Relaxed surfaces of PdIr4RhMn5 (P4/nmm)

Miller indices refer to the conventional cell with roughly a = 2.7 Å, c = 40.1 Å. A slab's termination, or an adsorbate's site, needn't be the most stable one. Unless it was free, the lattice is the bulk crystal's, which may come from another functional.

A (001) slab (16 Ir, 20 Mn, 4 Pd and 4 Rh atoms), relaxed in r2SCAN:
44
Lattice="3.8822 0 0 0 3.8829 0 0 0 52.3973" pbc="T T F"
Pd 2.912 0 7.21
Pd 0.971 1.941 7.21
Mn 0.971 0 9.015
Mn 2.912 1.941 9.015
Ir 2.912 0 10.869
Ir 0.971 1.941 10.869
Mn 0.971 0 12.654
Mn 2.912 1.941 12.654
Ir 2.912 0 14.448
Ir 0.971 1.941 14.448
Mn 0.971 0 16.252
Mn 2.912 1.941 16.252
Ir 2.912 0 18.056
Ir 0.971 1.941 18.056
Mn 0.971 0 19.858
Mn 2.912 1.941 19.858
Ir 2.912 0 21.659
Ir 0.971 1.941 21.659
Mn 0.971 0 23.464
Mn 2.912 1.941 23.464
Rh 2.912 0 25.258
Rh 0.971 1.941 25.258
Rh 0.971 0 27.14
Rh 2.912 1.941 27.14
Mn 2.912 0 28.934
Mn 0.971 1.941 28.934
Ir 0.971 0 30.739
Ir 2.912 1.941 30.739
Mn 2.912 0 32.54
Mn 0.971 1.941 32.54
Ir 0.971 0 34.341
Ir 2.912 1.941 34.341
Mn 2.912 0 36.145
Mn 0.971 1.941 36.145
Ir 0.971 0 37.95
Ir 2.912 1.941 37.95
Mn 2.912 0 39.744
Mn 0.971 1.941 39.744
Ir 0.971 0 41.528
Ir 2.912 1.941 41.528
Mn 2.912 0 43.383
Mn 0.971 1.941 43.383
Pd 0.971 0 45.188
Pd 2.912 1.941 45.188

A (001) slab with N added as an adsorbate (32 Ir, 40 Mn, 1 N, 8 Pd and 8 Rh atoms, net moment 1.5 μB), relaxed in r2SCAN with the first 80 atoms held:
89
Lattice="3.8822 3.8829 0 -3.8822 3.8829 0 0 0 52.3973" pbc="T T F"
Pd 0.971 1.941 5.96
Pd -0.971 3.883 5.96
Pd 2.912 3.883 5.96
Pd 0.971 5.824 5.96
Mn -0.971 1.941 7.765
Mn -2.912 3.883 7.765
Mn 0.971 3.883 7.765
Mn -0.971 5.824 7.765
Ir 0.971 1.941 9.619
Ir -0.971 3.883 9.619
Ir 2.912 3.883 9.619
Ir 0.971 5.824 9.619
Mn -0.971 1.941 11.404
Mn -2.912 3.883 11.404
Mn 0.971 3.883 11.404
Mn -0.971 5.824 11.404
Ir 0.971 1.941 13.198
Ir -0.971 3.883 13.198
Ir 2.912 3.883 13.198
Ir 0.971 5.824 13.198
Mn -0.971 1.941 15.002
Mn -2.912 3.883 15.002
Mn 0.971 3.883 15.002
Mn -0.971 5.824 15.002
Ir 0.971 1.941 16.806
Ir -0.971 3.883 16.806
Ir 2.912 3.883 16.806
Ir 0.971 5.824 16.806
Mn -0.971 1.941 18.608
Mn -2.912 3.883 18.608
Mn 0.971 3.883 18.608
Mn -0.971 5.824 18.608
Ir 0.971 1.941 20.409
Ir -0.971 3.883 20.409
Ir 2.912 3.883 20.409
Ir 0.971 5.824 20.409
Mn -0.971 1.941 22.214
Mn -2.912 3.883 22.214
Mn 0.971 3.883 22.214
Mn -0.971 5.824 22.214
Rh 0.971 1.941 24.008
Rh -0.971 3.883 24.008
Rh 2.912 3.883 24.008
Rh 0.971 5.824 24.008
Rh -0.971 1.941 25.89
Rh -2.912 3.883 25.89
Rh 0.971 3.883 25.89
Rh -0.971 5.824 25.89
Mn 0.971 1.941 27.684
Mn -0.971 3.883 27.684
Mn 2.912 3.883 27.684
Mn 0.971 5.824 27.684
Ir -0.971 1.941 29.489
Ir -2.912 3.883 29.489
Ir 0.971 3.883 29.489
Ir -0.971 5.824 29.489
Mn 0.971 1.941 31.29
Mn -0.971 3.883 31.29
Mn 2.912 3.883 31.29
Mn 0.971 5.824 31.29
Ir -0.971 1.941 33.091
Ir -2.912 3.883 33.091
Ir 0.971 3.883 33.091
Ir -0.971 5.824 33.091
Mn 0.971 1.941 34.895
Mn -0.971 3.883 34.895
Mn 2.912 3.883 34.895
Mn 0.971 5.824 34.895
Ir -0.971 1.941 36.7
Ir -2.912 3.883 36.7
Ir 0.971 3.883 36.7
Ir -0.971 5.824 36.7
Mn 0.971 1.941 38.494
Mn -0.971 3.883 38.494
Mn 2.912 3.883 38.494
Mn 0.971 5.824 38.494
Ir -0.971 1.941 40.278
Ir -2.912 3.883 40.278
Ir 0.971 3.883 40.278
Ir -0.971 5.824 40.278
Mn 0.971 1.941 42.131
Mn -0.971 3.883 42.098
Mn 2.912 3.883 42.098
Mn 0.971 5.824 42.095
Pd -1.045 1.941 44.014
N 0.971 1.941 44.035
Pd -2.912 3.808 44.016
Pd 0.971 3.958 44.016
Pd -0.896 5.824 44.014

A (001) slab with O added as an adsorbate (32 Ir, 40 Mn, 1 O, 8 Pd and 8 Rh atoms, net moment 1.1 μB), relaxed in r2SCAN with the first 80 atoms held:
89
Lattice="3.8822 3.8829 0 -3.8822 3.8829 0 0 0 52.3973" pbc="T T F"
Pd 0.971 1.941 5.96
Pd -0.971 3.883 5.96
Pd 2.912 3.883 5.96
Pd 0.971 5.824 5.96
Mn -0.971 1.941 7.765
Mn -2.912 3.883 7.765
Mn 0.971 3.883 7.765
Mn -0.971 5.824 7.765
Ir 0.971 1.941 9.619
Ir -0.971 3.883 9.619
Ir 2.912 3.883 9.619
Ir 0.971 5.824 9.619
Mn -0.971 1.941 11.404
Mn -2.912 3.883 11.404
Mn 0.971 3.883 11.404
Mn -0.971 5.824 11.404
Ir 0.971 1.941 13.198
Ir -0.971 3.883 13.198
Ir 2.912 3.883 13.198
Ir 0.971 5.824 13.198
Mn -0.971 1.941 15.002
Mn -2.912 3.883 15.002
Mn 0.971 3.883 15.002
Mn -0.971 5.824 15.002
Ir 0.971 1.941 16.806
Ir -0.971 3.883 16.806
Ir 2.912 3.883 16.806
Ir 0.971 5.824 16.806
Mn -0.971 1.941 18.608
Mn -2.912 3.883 18.608
Mn 0.971 3.883 18.608
Mn -0.971 5.824 18.608
Ir 0.971 1.941 20.409
Ir -0.971 3.883 20.409
Ir 2.912 3.883 20.409
Ir 0.971 5.824 20.409
Mn -0.971 1.941 22.214
Mn -2.912 3.883 22.214
Mn 0.971 3.883 22.214
Mn -0.971 5.824 22.214
Rh 0.971 1.941 24.008
Rh -0.971 3.883 24.008
Rh 2.912 3.883 24.008
Rh 0.971 5.824 24.008
Rh -0.971 1.941 25.89
Rh -2.912 3.883 25.89
Rh 0.971 3.883 25.89
Rh -0.971 5.824 25.89
Mn 0.971 1.941 27.684
Mn -0.971 3.883 27.684
Mn 2.912 3.883 27.684
Mn 0.971 5.824 27.684
Ir -0.971 1.941 29.489
Ir -2.912 3.883 29.489
Ir 0.971 3.883 29.489
Ir -0.971 5.824 29.489
Mn 0.971 1.941 31.29
Mn -0.971 3.883 31.29
Mn 2.912 3.883 31.29
Mn 0.971 5.824 31.29
Ir -0.971 1.941 33.091
Ir -2.912 3.883 33.091
Ir 0.971 3.883 33.091
Ir -0.971 5.824 33.091
Mn 0.971 1.941 34.895
Mn -0.971 3.883 34.895
Mn 2.912 3.883 34.895
Mn 0.971 5.824 34.895
Ir -0.971 1.941 36.7
Ir -2.912 3.883 36.7
Ir 0.971 3.883 36.7
Ir -0.971 5.824 36.7
Mn 0.971 1.941 38.494
Mn -0.971 3.883 38.494
Mn 2.912 3.883 38.494
Mn 0.971 5.824 38.494
Ir -0.971 1.941 40.278
Ir -2.912 3.883 40.278
Ir 0.971 3.883 40.278
Ir -0.971 5.824 40.278
Mn 0.971 1.941 42.088
Mn -0.971 3.883 42.129
Mn 2.912 3.883 42.129
Mn 0.971 5.825 42.122
Pd -0.983 1.941 43.994
Pd -2.912 3.87 43.995
Pd 0.971 3.896 43.994
Pd -0.958 5.824 43.994
O 0.971 1.942 44.858

A (001) slab (32 Ir, 40 Mn, 8 Pd and 8 Rh atoms), relaxed in r2SCAN with the first 80 atoms held:
88
Lattice="3.8822 3.8829 0 -3.8822 3.8829 0 0 0 52.3973" pbc="T T F"
Pd 0.971 1.941 5.96
Pd -0.971 3.883 5.96
Pd 2.912 3.883 5.96
Pd 0.971 5.824 5.96
Mn -0.971 1.941 7.765
Mn -2.912 3.883 7.765
Mn 0.971 3.883 7.765
Mn -0.971 5.824 7.765
Ir 0.971 1.941 9.619
Ir -0.971 3.883 9.619
Ir 2.912 3.883 9.619
Ir 0.971 5.824 9.619
Mn -0.971 1.941 11.404
Mn -2.912 3.883 11.404
Mn 0.971 3.883 11.404
Mn -0.971 5.824 11.404
Ir 0.971 1.941 13.198
Ir -0.971 3.883 13.198
Ir 2.912 3.883 13.198
Ir 0.971 5.824 13.198
Mn -0.971 1.941 15.002
Mn -2.912 3.883 15.002
Mn 0.971 3.883 15.002
Mn -0.971 5.824 15.002
Ir 0.971 1.941 16.806
Ir -0.971 3.883 16.806
Ir 2.912 3.883 16.806
Ir 0.971 5.824 16.806
Mn -0.971 1.941 18.608
Mn -2.912 3.883 18.608
Mn 0.971 3.883 18.608
Mn -0.971 5.824 18.608
Ir 0.971 1.941 20.409
Ir -0.971 3.883 20.409
Ir 2.912 3.883 20.409
Ir 0.971 5.824 20.409
Mn -0.971 1.941 22.214
Mn -2.912 3.883 22.214
Mn 0.971 3.883 22.214
Mn -0.971 5.824 22.214
Rh 0.971 1.941 24.008
Rh -0.971 3.883 24.008
Rh 2.912 3.883 24.008
Rh 0.971 5.824 24.008
Rh -0.971 1.941 25.89
Rh -2.912 3.883 25.89
Rh 0.971 3.883 25.89
Rh -0.971 5.824 25.89
Mn 0.971 1.941 27.684
Mn -0.971 3.883 27.684
Mn 2.912 3.883 27.684
Mn 0.971 5.824 27.684
Ir -0.971 1.941 29.489
Ir -2.912 3.883 29.489
Ir 0.971 3.883 29.489
Ir -0.971 5.824 29.489
Mn 0.971 1.941 31.29
Mn -0.971 3.883 31.29
Mn 2.912 3.883 31.29
Mn 0.971 5.824 31.29
Ir -0.971 1.941 33.091
Ir -2.912 3.883 33.091
Ir 0.971 3.883 33.091
Ir -0.971 5.824 33.091
Mn 0.971 1.941 34.895
Mn -0.971 3.883 34.895
Mn 2.912 3.883 34.895
Mn 0.971 5.824 34.895
Ir -0.971 1.941 36.7
Ir -2.912 3.883 36.7
Ir 0.971 3.883 36.7
Ir -0.971 5.824 36.7
Mn 0.971 1.941 38.494
Mn -0.971 3.883 38.494
Mn 2.912 3.883 38.494
Mn 0.971 5.824 38.494
Ir -0.971 1.941 40.278
Ir -2.912 3.883 40.278
Ir 0.971 3.883 40.278
Ir -0.971 5.824 40.278
Mn 0.971 1.941 42.132
Mn -0.971 3.883 42.133
Mn 2.912 3.883 42.133
Mn 0.971 5.825 42.132
Pd -0.971 1.941 43.927
Pd -2.912 3.882 43.928
Pd 0.971 3.883 43.927
Pd -0.97 5.824 43.927
